Relaxed structures: P63/mcm Zr5Ge3(10-10) on I-42d CaGeN2(001)

2 cells of Zr5Ge3(10-10) on 3 of CaGeN2(001), with [0001] along [010]; the film is strained by +1.1% and −2.8% in the plane and +0.4% along its normal. The learned potential PET-MAD placed the film on the substrate, for up to three pairs of terminations. DFT then relaxed up to 6 Å on each side of the interface, with the rest of the substrate held and the rest of the film rigid, and the same atoms of each slab alone.

The interface (33 Ca, 57 Ge, 66 N and 40 Zr atoms), relaxed in r2SCAN+rVV10:
196
Lattice="5.4352 0 0 0 16.3057 0 0 0 46.08" pbc="T T F"
N 0.778 1.96 6.733
N 0.778 7.395 6.733
N 0.778 12.83 6.733
Ca 2.791 2.735 7.119
Ca 2.791 8.17 7.119
Ca 2.791 13.605 7.119
Ge 0.262 0.447 7.407
Ge 0.262 5.882 7.407
Ge 0.262 11.317 7.407
N 1.355 4.582 8.119
N 1.355 10.017 8.119
N 1.355 15.452 8.119
N 4.088 0.88 8.209
N 4.088 6.315 8.209
N 4.088 11.75 8.209
Ca 0.104 2.784 9.054
Ge 2.734 5.411 9.078
Ca 0.104 8.219 9.054
Ge 2.734 10.846 9.078
Ca 0.104 13.654 9.054
Ge 2.734 16.281 9.078
N 3.634 4.009 9.897
N 3.634 9.444 9.897
N 3.634 14.879 9.897
N 1.813 1.285 10.033
N 1.813 6.72 10.033
N 1.813 12.155 10.033
Ca 5.413 0.003 10.858
Ge 2.728 2.687 10.851
Ca 5.413 5.439 10.858
Ge 2.728 8.123 10.851
Ca 5.413 10.874 10.858
Ge 2.728 13.558 10.851
N 1.351 3.634 11.7
N 1.351 9.069 11.7
N 1.351 14.505 11.7
N 4.066 1.784 11.773
N 4.066 7.22 11.773
N 4.066 12.655 11.773
Ca 2.718 0 12.617
Ge 0 2.718 12.617
Ca 2.718 5.435 12.617
Ge 0 8.153 12.617
Ca 2.718 10.87 12.617
Ge 0 13.588 12.617
N 0.928 1.359 13.501
N 4.507 4.076 13.501
N 0.928 6.794 13.501
N 4.507 9.512 13.501
N 0.928 12.229 13.501
N 4.507 14.947 13.501
Ge 0 0 14.384
Ca 2.718 2.718 14.384
Ge 0 5.435 14.384
Ca 2.718 8.153 14.384
Ge 0 10.87 14.384
Ca 2.718 13.588 14.384
N 4.076 0.929 15.267
N 1.359 4.507 15.267
N 4.076 6.364 15.267
N 1.359 9.942 15.267
N 4.076 11.799 15.267
N 1.359 15.377 15.267
Ge 2.718 0 16.151
Ca 0 2.718 16.151
Ge 2.718 5.435 16.151
Ca 0 8.153 16.151
Ge 2.718 10.87 16.151
Ca 0 13.588 16.151
N 1.789 1.359 17.034
N 3.646 4.076 17.034
N 1.789 6.794 17.034
N 3.646 9.512 17.034
N 1.789 12.229 17.034
N 3.646 14.947 17.034
Ca 0 0 17.918
Ge 2.718 2.718 17.918
Ca 0 5.435 17.918
Ge 2.718 8.153 17.918
Ca 0 10.87 17.918
Ge 2.718 13.588 17.918
N 4.076 1.789 18.801
N 1.359 3.646 18.801
N 4.076 7.224 18.801
N 1.359 9.081 18.801
N 4.076 12.66 18.801
N 1.359 14.517 18.801
Ca 2.718 0 19.684
Ge 0 2.718 19.684
Ca 2.718 5.435 19.684
Ge 0 8.153 19.684
Ca 2.718 10.87 19.684
Ge 0 13.588 19.684
N 4.457 4.045 20.534
N 0.919 6.8 20.542
N 4.505 14.989 20.478
N 0.895 1.354 20.639
N 0.949 12.241 20.592
N 4.564 9.479 20.686
Ge 5.381 5.422 21.349
Ca 2.657 8.163 21.534
Ge 0.037 10.915 21.512
Ge 5.414 16.248 21.501
Ca 2.815 13.663 21.571
Ca 2.654 2.684 21.663
N 4.032 6.348 22.216
N 1.244 4.556 22.309
N 4.065 11.81 22.349
N 4.063 0.817 22.467
N 1.396 10.071 22.532
N 1.253 15.297 22.496
Ca 5.399 8.165 22.814
Ca 5.33 2.744 23.093
Ge 2.625 5.498 23.126
Ge 2.658 16.229 23.335
Ge 2.9 10.854 23.414
Ca 0.113 13.253 23.575
N 1.821 7.072 23.768
N 3.477 4.035 23.902
N 3.632 14.65 23.929
N 1.701 1.441 23.974
N 3.849 9.45 24.186
Ca 5.295 5.562 24.536
Ca 5.348 16.283 24.667
N 2.063 11.909 24.779
Ge 2.242 2.996 25
Ca 0.513 10.179 24.972
Ge 2.986 7.975 25.08
Ge 3.074 13.483 25.343
N 4.641 12.284 25.655
N 3.861 0.293 26.465
N 0.912 6.222 26.488
Zr 3.475 10.687 26.765
Zr 0.779 12.658 27.015
Zr 3.759 2.15 27.246
Zr 1.091 4.345 27.21
Zr 2.346 15.539 27.547
Zr 2.232 7.426 27.641
Zr 4.952 7.376 27.576
Zr 5.029 15.555 27.906
Ge 0.756 9.974 27.966
Ge 3.696 4.907 28.13
Ge 1.058 1.7 28.174
Ge 3.63 13.168 28.284
Ge 3.65 9.042 29.583
Ge 0.921 5.878 29.75
Ge 1.022 13.967 29.679
Ge 3.65 0.841 29.768
Zr 2.263 11.46 30.02
Zr 4.996 11.52 30.014
Zr 5.051 3.332 30.058
Zr 2.332 3.37 30.076
Zr 0.907 8.5 30.524
Zr 3.651 6.428 30.621
Zr 0.955 0.26 30.684
Zr 3.685 14.57 30.733
Zr 3.659 1.335 32.394
Ge 0.943 2.415 32.395
Ge 3.658 4.261 32.394
Zr 0.942 5.34 32.395
Zr 3.659 9.488 32.394
Ge 0.943 10.568 32.395
Ge 3.658 12.413 32.394
Zr 0.942 13.493 32.395
Zr 0.942 0.293 34.17
Zr 3.66 6.383 34.17
Zr 0.942 8.446 34.17
Zr 3.66 14.535 34.17
Zr 2.301 3.339 34.733
Zr 5.019 3.337 34.732
Zr 2.301 11.492 34.733
Zr 5.019 11.49 34.732
Ge 3.659 0.848 35.104
Ge 0.942 5.825 35.106
Ge 3.659 9.001 35.104
Ge 0.942 13.978 35.106
Ge 0.942 1.759 36.698
Ge 3.66 4.914 36.698
Ge 0.942 9.912 36.698
Ge 3.66 13.067 36.698
Zr 2.301 7.413 37.032
Zr 5.018 7.413 37.03
Zr 2.301 15.566 37.032
Zr 5.018 15.566 37.03
Zr 3.658 2.325 37.636
Zr 0.944 4.349 37.637
Zr 3.658 10.478 37.636
Zr 0.944 12.502 37.637
Zr 0.938 1.1 39.333
Zr 3.655 5.573 39.334
Zr 0.938 9.253 39.333
Zr 3.655 13.726 39.334
Ge 3.659 0.248 39.362
Ge 0.94 6.428 39.361
Ge 3.659 8.401 39.362
Ge 0.94 14.581 39.361

The strained slab of P63/mcm Zr5Ge3(10-10) alone (24 Ge and 40 Zr atoms), relaxed in r2SCAN+rVV10:
64
Lattice="5.4352 0 0 0 16.3057 0 0 0 25.6" pbc="T T F"
Zr 3.671 2.149 6.815
Zr 0.952 4.466 6.815
Zr 3.67 10.302 6.815
Zr 0.951 12.619 6.815
Ge 0.953 1.744 7.166
Ge 3.67 4.871 7.169
Zr 2.311 7.384 7.248
Zr 5.029 7.384 7.248
Ge 0.952 9.897 7.166
Ge 3.669 13.024 7.169
Zr 2.311 15.537 7.246
Zr 5.029 15.537 7.25
Ge 3.669 0.772 9.211
Ge 0.952 5.843 9.212
Ge 3.67 8.925 9.211
Ge 0.953 13.996 9.212
Zr 2.311 3.307 9.465
Zr 5.029 3.307 9.465
Zr 2.311 11.46 9.465
Zr 5.029 11.46 9.465
Zr 0.952 0.329 10.025
Zr 3.67 6.285 10.025
Zr 0.952 8.482 10.025
Zr 3.67 14.438 10.025
Zr 3.67 1.304 11.852
Ge 0.953 2.384 11.853
Ge 3.668 4.23 11.852
Zr 0.952 5.309 11.854
Zr 3.67 9.457 11.852
Ge 0.953 10.537 11.853
Ge 3.668 12.382 11.852
Zr 0.952 13.462 11.854
Zr 0.952 0.262 13.628
Zr 3.671 6.352 13.628
Zr 0.952 8.415 13.628
Zr 3.671 14.505 13.628
Zr 2.312 3.308 14.191
Zr 5.029 3.306 14.19
Zr 2.312 11.461 14.191
Zr 5.029 11.459 14.19
Ge 3.67 0.818 14.563
Ge 0.952 5.794 14.565
Ge 3.67 8.97 14.563
Ge 0.952 13.947 14.565
Ge 0.952 1.728 16.157
Ge 3.67 4.883 16.157
Ge 0.952 9.881 16.157
Ge 3.67 13.036 16.157
Zr 2.311 7.383 16.491
Zr 5.028 7.382 16.489
Zr 2.311 15.535 16.491
Zr 5.028 15.535 16.489
Zr 3.669 2.294 17.094
Zr 0.954 4.318 17.096
Zr 3.669 10.447 17.094
Zr 0.954 12.471 17.096
Ge 3.67 0.217 18.82
Zr 0.948 1.069 18.792
Zr 3.666 5.542 18.793
Ge 0.95 6.397 18.82
Ge 3.67 8.37 18.82
Zr 0.948 9.222 18.792
Zr 3.666 13.695 18.793
Ge 0.95 14.55 18.82

The interface (33 Ca, 57 Ge, 66 N and 40 Zr atoms), relaxed in r2SCAN+rVV10:
196
Lattice="5.4352 0 0 0 16.3057 0 0 0 46.08" pbc="T T F"
N 0.778 1.96 6.609
N 0.778 7.395 6.609
N 0.778 12.83 6.609
Ca 2.791 2.735 6.994
Ca 2.791 8.17 6.994
Ca 2.791 13.605 6.994
Ge 0.262 0.447 7.282
Ge 0.262 5.882 7.282
Ge 0.262 11.317 7.282
N 1.355 4.582 7.994
N 1.355 10.017 7.994
N 1.355 15.452 7.994
N 4.088 0.88 8.085
N 4.088 6.315 8.085
N 4.088 11.75 8.085
Ca 0.104 2.784 8.93
Ca 0.104 8.219 8.93
Ca 0.104 13.654 8.93
Ge 2.734 5.411 8.953
Ge 2.734 10.846 8.953
Ge 2.734 16.281 8.953
N 3.634 4.009 9.772
N 3.634 9.444 9.772
N 3.634 14.879 9.772
N 1.813 1.285 9.909
N 1.813 6.72 9.909
N 1.813 12.155 9.909
Ca 5.413 0.003 10.733
Ge 2.728 2.687 10.726
Ca 5.413 5.439 10.733
Ge 2.728 8.123 10.726
Ca 5.413 10.874 10.733
Ge 2.728 13.558 10.726
N 4.066 1.784 11.649
N 1.351 3.634 11.575
N 4.066 7.22 11.649
N 1.351 9.069 11.575
N 4.066 12.655 11.649
N 1.351 14.505 11.575
Ca 2.718 0 12.493
Ge 0 2.718 12.493
Ca 2.718 5.435 12.493
Ge 0 8.153 12.493
Ca 2.718 10.87 12.493
Ge 0 13.588 12.493
N 0.928 1.359 13.376
N 4.507 4.076 13.376
N 0.928 6.794 13.376
N 4.507 9.512 13.376
N 0.928 12.229 13.376
N 4.507 14.947 13.376
Ge 0 0 14.26
Ca 2.718 2.718 14.26
Ge 0 5.435 14.26
Ca 2.718 8.153 14.26
Ge 0 10.87 14.26
Ca 2.718 13.588 14.26
N 4.076 0.929 15.143
N 1.359 4.507 15.143
N 4.076 6.364 15.143
N 1.359 9.942 15.143
N 4.076 11.799 15.143
N 1.359 15.377 15.143
Ge 2.718 0 16.026
Ca 0 2.718 16.026
Ge 2.718 5.435 16.026
Ca 0 8.153 16.026
Ge 2.718 10.87 16.026
Ca 0 13.588 16.026
N 1.789 1.359 16.91
N 3.646 4.076 16.91
N 1.789 6.794 16.91
N 3.646 9.512 16.91
N 1.789 12.229 16.91
N 3.646 14.947 16.91
Ca 0 0 17.793
Ge 2.718 2.718 17.793
Ca 0 5.435 17.793
Ge 2.718 8.153 17.793
Ca 0 10.87 17.793
Ge 2.718 13.588 17.793
N 4.076 1.789 18.677
N 1.359 3.646 18.677
N 4.076 7.224 18.677
N 1.359 9.081 18.677
N 4.076 12.66 18.677
N 1.359 14.517 18.677
Ca 2.718 0 19.56
Ge 0 2.718 19.56
Ca 2.718 5.435 19.56
Ge 0 8.153 19.56
Ca 2.718 10.87 19.56
Ge 0 13.588 19.56
N 0.941 1.344 20.439
N 4.462 4.065 20.41
N 0.958 12.242 20.427
N 0.888 6.814 20.507
N 4.522 9.507 20.477
N 4.531 14.944 20.487
Ge 5.367 5.4 21.321
Ge 0.028 10.902 21.3
Ca 2.702 8.158 21.428
Ca 2.769 13.589 21.42
Ge 0.047 16.301 21.37
Ca 2.703 2.689 21.487
N 1.273 4.486 22.2
N 4.011 6.322 22.225
N 1.362 10.009 22.241
N 4.16 11.793 22.272
N 1.395 15.367 22.292
N 4.185 0.891 22.36
Ca 5.413 8.138 22.674
Ge 2.577 5.449 23.088
Ge 2.791 10.849 23.111
Ca 5.387 2.787 23.231
Ca 0.078 13.556 23.151
Ge 2.781 16.27 23.171
N 1.679 6.912 23.828
N 3.649 9.324 23.779
N 1.861 1.419 23.9
N 3.54 4.086 23.906
N 1.912 12.238 24.012
N 3.709 14.847 23.997
Ca 0.061 10.688 24.55
Ca 0.049 0.104 24.793
Ca 5.037 5.859 24.806
Ge 2.67 2.743 24.949
Ge 2.45 8.3 24.886
Ge 2.951 13.456 25.017
N 4.402 2.235 25.804
N 4.38 12.549 25.849
N 3.663 7.582 26.255
Ge 1.638 14.185 27.022
Ge 4.563 9.16 27.086
Ge 1.463 5.749 27.207
Ge 4.214 0.802 27.269
Zr 0.291 3.197 27.288
Zr 3.037 11.545 27.361
Zr 0.263 11.729 27.436
Zr 3.031 3.423 27.485
Zr 1.817 8.566 27.603
Zr 4.393 14.476 27.804
Zr 4.33 6.51 27.988
Zr 1.592 0.311 28.277
Ge 1.65 10.59 29.702
Ge 1.624 2.553 29.808
Ge 4.403 4.358 29.774
Zr 4.357 9.51 29.795
Ge 4.356 12.487 29.762
Zr 1.654 13.549 29.759
Zr 4.358 1.486 29.855
Zr 1.689 5.471 29.855
Zr 1.646 8.526 31.549
Zr 4.366 14.657 31.498
Zr 1.646 0.405 31.588
Zr 4.376 6.474 31.583
Zr 0.291 3.437 32.123
Zr 3.009 3.439 32.124
Zr 0.291 11.59 32.123
Zr 3.009 11.592 32.124
Ge 4.367 0.942 32.495
Ge 1.649 5.934 32.498
Ge 4.367 9.095 32.495
Ge 1.649 14.087 32.498
Ge 1.649 1.86 34.08
Ge 4.366 5.016 34.08
Ge 1.649 10.012 34.08
Ge 4.366 13.169 34.08
Zr 0.291 7.514 34.453
Zr 3.009 7.515 34.453
Zr 0.291 15.667 34.453
Zr 3.009 15.668 34.453
Zr 4.366 2.412 35.031
Zr 1.649 4.466 35.03
Zr 4.366 10.564 35.031
Zr 1.649 12.619 35.03
Ge 4.367 0.293 36.808
Zr 1.649 1.392 36.767
Zr 4.366 5.484 36.766
Ge 1.65 6.583 36.81
Ge 4.367 8.445 36.808
Zr 1.649 9.545 36.767
Zr 4.366 13.637 36.766
Ge 1.65 14.736 36.81
Zr 4.369 2.402 38.625
Zr 1.649 4.475 38.623
Zr 4.369 10.555 38.625
Zr 1.649 12.628 38.623
Zr 0.289 7.511 39.142
Zr 3.012 7.518 39.141
Zr 0.289 15.664 39.142
Zr 3.012 15.671 39.141
Ge 1.649 1.854 39.474
Ge 4.365 5.021 39.472
Ge 1.649 10.007 39.474
Ge 4.365 13.174 39.472

The strained slab of P63/mcm Zr5Ge3(10-10) alone (24 Ge and 40 Zr atoms), relaxed in r2SCAN+rVV10:
64
Lattice="5.4352 0 0 0 16.3057 0 0 0 25.6" pbc="T T F"
Ge 4.371 0.922 6.593
Ge 1.653 5.866 6.593
Ge 4.371 9.075 6.593
Ge 1.653 14.018 6.594
Zr 0.295 3.393 6.999
Zr 3.013 3.395 6.999
Zr 0.295 11.546 6.999
Zr 3.013 11.548 6.999
Zr 1.653 0.336 7.462
Zr 4.371 6.452 7.463
Zr 1.653 8.489 7.462
Zr 4.371 14.605 7.463
Zr 4.371 1.422 9.323
Ge 1.654 2.431 9.289
Ge 4.371 4.357 9.29
Zr 1.654 5.366 9.325
Zr 4.371 9.575 9.323
Ge 1.654 10.584 9.289
Ge 4.371 12.51 9.29
Zr 1.653 13.519 9.325
Zr 1.653 0.332 11.073
Zr 4.371 6.455 11.073
Zr 1.653 8.485 11.073
Zr 4.371 14.607 11.073
Zr 0.295 3.393 11.635
Zr 3.013 3.394 11.636
Zr 0.295 11.546 11.635
Zr 3.013 11.547 11.636
Ge 4.37 0.897 12.007
Ge 1.653 5.89 12.01
Ge 4.37 9.05 12.007
Ge 1.653 14.043 12.01
Ge 1.653 1.815 13.592
Ge 4.37 4.972 13.592
Ge 1.653 9.968 13.592
Ge 4.37 13.124 13.592
Zr 0.295 7.469 13.966
Zr 3.013 7.47 13.966
Zr 0.295 15.622 13.966
Zr 3.013 15.623 13.966
Zr 4.37 2.367 14.543
Zr 1.653 4.422 14.543
Zr 4.37 10.52 14.543
Zr 1.653 12.575 14.543
Ge 4.37 0.248 16.321
Zr 1.652 1.347 16.279
Zr 4.37 5.439 16.279
Ge 1.654 6.539 16.322
Ge 4.37 8.401 16.321
Zr 1.652 9.5 16.279
Zr 4.37 13.592 16.279
Ge 1.654 14.691 16.322
Zr 4.373 2.357 18.137
Zr 1.653 4.43 18.135
Zr 4.373 10.51 18.137
Zr 1.653 12.583 18.135
Zr 0.292 7.466 18.654
Zr 3.015 7.473 18.653
Zr 0.292 15.619 18.654
Zr 3.015 15.626 18.653
Ge 1.652 1.809 18.986
Ge 4.368 4.976 18.984
Ge 1.652 9.962 18.986
Ge 4.368 13.129 18.984

The interface (33 Ca, 57 Ge, 66 N and 40 Zr atoms), relaxed in r2SCAN+rVV10:
196
Lattice="5.4352 0 0 0 16.3057 0 0 0 46.08" pbc="T T F"
N 0.778 1.96 6.625
N 0.778 7.395 6.625
N 0.778 12.83 6.625
Ca 2.791 2.735 7.01
Ca 2.791 8.17 7.01
Ca 2.791 13.605 7.01
Ge 0.262 0.447 7.298
Ge 0.262 5.882 7.298
Ge 0.262 11.317 7.298
N 1.355 4.582 8.01
N 1.355 10.017 8.01
N 1.355 15.452 8.01
N 4.088 0.88 8.101
N 4.088 6.315 8.101
N 4.088 11.75 8.101
Ca 0.104 2.784 8.946
Ca 0.104 8.219 8.946
Ca 0.104 13.654 8.946
Ge 2.734 5.411 8.969
Ge 2.734 10.846 8.969
Ge 2.734 16.281 8.969
N 3.634 4.009 9.788
N 3.634 9.444 9.788
N 3.634 14.879 9.788
N 1.813 1.285 9.925
N 1.813 6.72 9.925
N 1.813 12.155 9.925
Ca 5.413 0.003 10.749
Ge 2.728 2.687 10.742
Ca 5.413 5.439 10.749
Ge 2.728 8.123 10.742
Ca 5.413 10.874 10.749
Ge 2.728 13.558 10.742
N 1.351 3.634 11.591
N 1.351 9.069 11.591
N 1.351 14.505 11.591
N 4.066 1.784 11.665
N 4.066 7.22 11.665
N 4.066 12.655 11.665
Ca 2.718 0 12.509
Ge 0 2.718 12.509
Ca 2.718 5.435 12.509
Ge 0 8.153 12.509
Ca 2.718 10.87 12.509
Ge 0 13.588 12.509
N 0.928 1.359 13.392
N 4.507 4.076 13.392
N 0.928 6.794 13.392
N 4.507 9.512 13.392
N 0.928 12.229 13.392
N 4.507 14.947 13.392
Ge 0 0 14.276
Ca 2.718 2.718 14.276
Ge 0 5.435 14.276
Ca 2.718 8.153 14.276
Ge 0 10.87 14.276
Ca 2.718 13.588 14.276
N 4.076 0.929 15.159
N 1.359 4.507 15.159
N 4.076 6.364 15.159
N 1.359 9.942 15.159
N 4.076 11.799 15.159
N 1.359 15.377 15.159
Ge 2.718 0 16.042
Ca 0 2.718 16.042
Ge 2.718 5.435 16.042
Ca 0 8.153 16.042
Ge 2.718 10.87 16.042
Ca 0 13.588 16.042
N 1.789 1.359 16.926
N 3.646 4.076 16.926
N 1.789 6.794 16.926
N 3.646 9.512 16.926
N 1.789 12.229 16.926
N 3.646 14.947 16.926
Ca 0 0 17.809
Ge 2.718 2.718 17.809
Ca 0 5.435 17.809
Ge 2.718 8.153 17.809
Ca 0 10.87 17.809
Ge 2.718 13.588 17.809
N 4.076 1.789 18.692
N 1.359 3.646 18.692
N 4.076 7.224 18.692
N 1.359 9.081 18.692
N 4.076 12.66 18.692
N 1.359 14.517 18.692
Ca 2.718 0 19.576
Ge 0 2.718 19.576
Ca 2.718 5.435 19.576
Ge 0 8.153 19.576
Ca 2.718 10.87 19.576
Ge 0 13.588 19.576
N 0.965 1.378 20.389
N 0.903 12.206 20.433
N 4.557 4.106 20.529
N 4.465 9.45 20.497
N 4.513 14.889 20.473
N 0.902 6.789 20.583
Ge 5.419 0.028 21.218
Ge 5.385 10.864 21.31
Ca 2.698 2.782 21.372
Ca 2.622 13.638 21.436
Ge 0.027 5.404 21.521
Ca 2.659 8.136 21.541
N 3.996 0.969 21.844
N 1.282 9.941 22.211
N 4.013 11.771 22.175
N 1.301 15.576 22.257
N 4.12 6.258 22.544
N 1.313 4.545 22.634
Ca 5.305 13.699 22.753
Ge 2.79 0.16 22.995
Ca 5.292 8.252 23.074
Ge 2.595 10.947 23.065
Ca 0.164 2.252 23.178
Ge 2.702 5.544 23.499
N 1.637 12.421 23.647
N 3.571 14.966 23.668
N 2.309 1.802 23.771
N 3.457 9.525 23.995
N 1.745 7.034 24.155
Ca 5.159 11.22 24.714
Ge 2.413 13.822 24.68
Ca 0.203 5.32 24.815
N 3.339 4.521 25.015
Ge 2.157 8.649 25.05
Ge 3.239 2.522 25.157
N 4.908 1.591 25.279
Ca 5.044 15.257 25.439
N 4.014 13.076 25.454
Zr 0.272 1.475 27.109
Zr 3.337 5.244 27.26
Zr 3.229 12.976 27.267
Zr 0.351 8.88 27.378
Ge 3.196 10.21 27.444
Ge 2.977 2.108 27.532
Ge 0.584 4.066 27.483
Ge 0.564 11.868 27.509
N 4.53 7.037 27.585
Zr 0.445 6.12 29.113
Zr 3.172 8.041 29.059
Zr 3.174 16.253 29.14
Zr 0.447 14.134 29.157
Zr 4.508 3.065 29.68
Zr 1.784 3.032 29.792
Zr 1.844 11.106 29.788
Zr 4.555 11.105 29.755
Ge 0.438 0.517 29.984
Ge 3.179 13.631 30.048
Ge 3.149 5.481 30.136
Ge 0.484 8.666 30.144
Ge 3.194 1.421 31.669
Ge 0.438 4.601 31.684
Ge 3.191 9.536 31.686
Ge 0.454 12.729 31.69
Zr 4.535 7.069 32.036
Zr 1.815 15.234 32.007
Zr 4.533 15.231 32.016
Zr 1.817 7.072 32.074
Zr 0.457 1.964 32.616
Zr 3.176 4.029 32.617
Zr 0.457 10.117 32.616
Zr 3.176 12.181 32.617
Zr 3.176 0.922 34.392
Zr 0.458 5.07 34.391
Ge 3.176 6.15 34.392
Ge 0.457 7.995 34.391
Zr 3.176 9.075 34.392
Zr 0.458 13.223 34.391
Ge 3.176 14.303 34.392
Ge 0.457 16.148 34.391
Zr 3.175 4.03 36.147
Zr 3.175 12.183 36.147
Zr 0.457 1.962 36.152
Zr 0.457 10.115 36.152
Zr 1.817 7.074 36.755
Zr 4.534 7.076 36.755
Zr 1.817 15.227 36.755
Zr 4.534 15.229 36.755
Ge 3.176 1.444 37.061
Ge 0.459 4.551 37.059
Ge 3.176 9.597 37.061
Ge 0.459 12.703 37.059
Ge 0.461 0.504 38.799
Ge 3.18 5.491 38.791
Ge 0.461 8.657 38.799
Ge 3.18 13.644 38.791
Zr 1.817 2.999 39.053
Zr 4.538 2.997 39.055
Zr 4.538 11.15 39.055
Zr 1.817 11.151 39.053
Zr 3.177 0.012 39.462
Zr 0.459 5.985 39.464
Zr 3.177 8.165 39.462
Zr 0.459 14.138 39.464

The strained slab of P63/mcm Zr5Ge3(10-10) alone (24 Ge and 40 Zr atoms), relaxed in r2SCAN+rVV10:
64
Lattice="5.4352 0 0 0 16.3057 0 0 0 25.6" pbc="T T F"
Zr 0.469 1.12 6.811
Ge 3.187 2.067 6.76
Ge 0.47 3.935 6.761
Zr 3.187 4.882 6.811
Zr 0.469 9.275 6.811
Ge 3.187 10.219 6.76
Ge 0.47 12.089 6.761
Zr 3.187 13.034 6.811
Zr 0.47 6.042 8.494
Zr 3.188 8.112 8.494
Zr 0.47 14.195 8.494
Zr 3.188 16.265 8.494
Zr 1.829 3.001 9.096
Zr 4.546 3 9.096
Zr 1.829 11.154 9.096
Zr 4.546 11.153 9.096
Ge 0.47 0.493 9.44
Ge 3.188 5.508 9.44
Ge 0.47 8.646 9.44
Ge 3.188 13.661 9.44
Ge 3.188 1.416 11.041
Ge 0.47 4.586 11.04
Ge 3.188 9.569 11.041
Ge 0.47 12.739 11.04
Zr 1.829 7.077 11.408
Zr 4.547 7.077 11.407
Zr 1.829 15.23 11.408
Zr 4.547 15.23 11.407
Zr 0.47 1.969 11.974
Zr 3.188 4.033 11.974
Zr 0.47 10.122 11.974
Zr 3.188 12.186 11.974
Zr 3.188 0.927 13.75
Zr 0.47 5.075 13.748
Ge 3.189 6.155 13.749
Ge 0.469 8 13.748
Zr 3.188 9.08 13.75
Zr 0.47 13.228 13.748
Ge 3.189 14.307 13.749
Ge 0.469 16.153 13.748
Zr 0.47 1.967 15.509
Zr 3.188 4.035 15.505
Zr 0.47 10.12 15.509
Zr 3.188 12.188 15.505
Zr 1.83 7.078 16.112
Zr 4.547 7.08 16.113
Zr 1.83 15.231 16.112
Zr 4.547 15.233 16.113
Ge 3.188 1.449 16.419
Ge 0.471 4.555 16.417
Ge 3.188 9.602 16.419
Ge 0.471 12.708 16.417
Ge 3.192 5.495 18.148
Ge 3.192 13.648 18.148
Ge 0.474 0.509 18.157
Ge 0.474 8.662 18.157
Zr 1.83 3.003 18.411
Zr 4.551 3.001 18.412
Zr 1.83 11.156 18.411
Zr 4.551 11.154 18.412
Zr 3.19 0.017 18.819
Zr 0.472 5.989 18.822
Zr 3.19 8.17 18.819
Zr 0.472 14.142 18.822
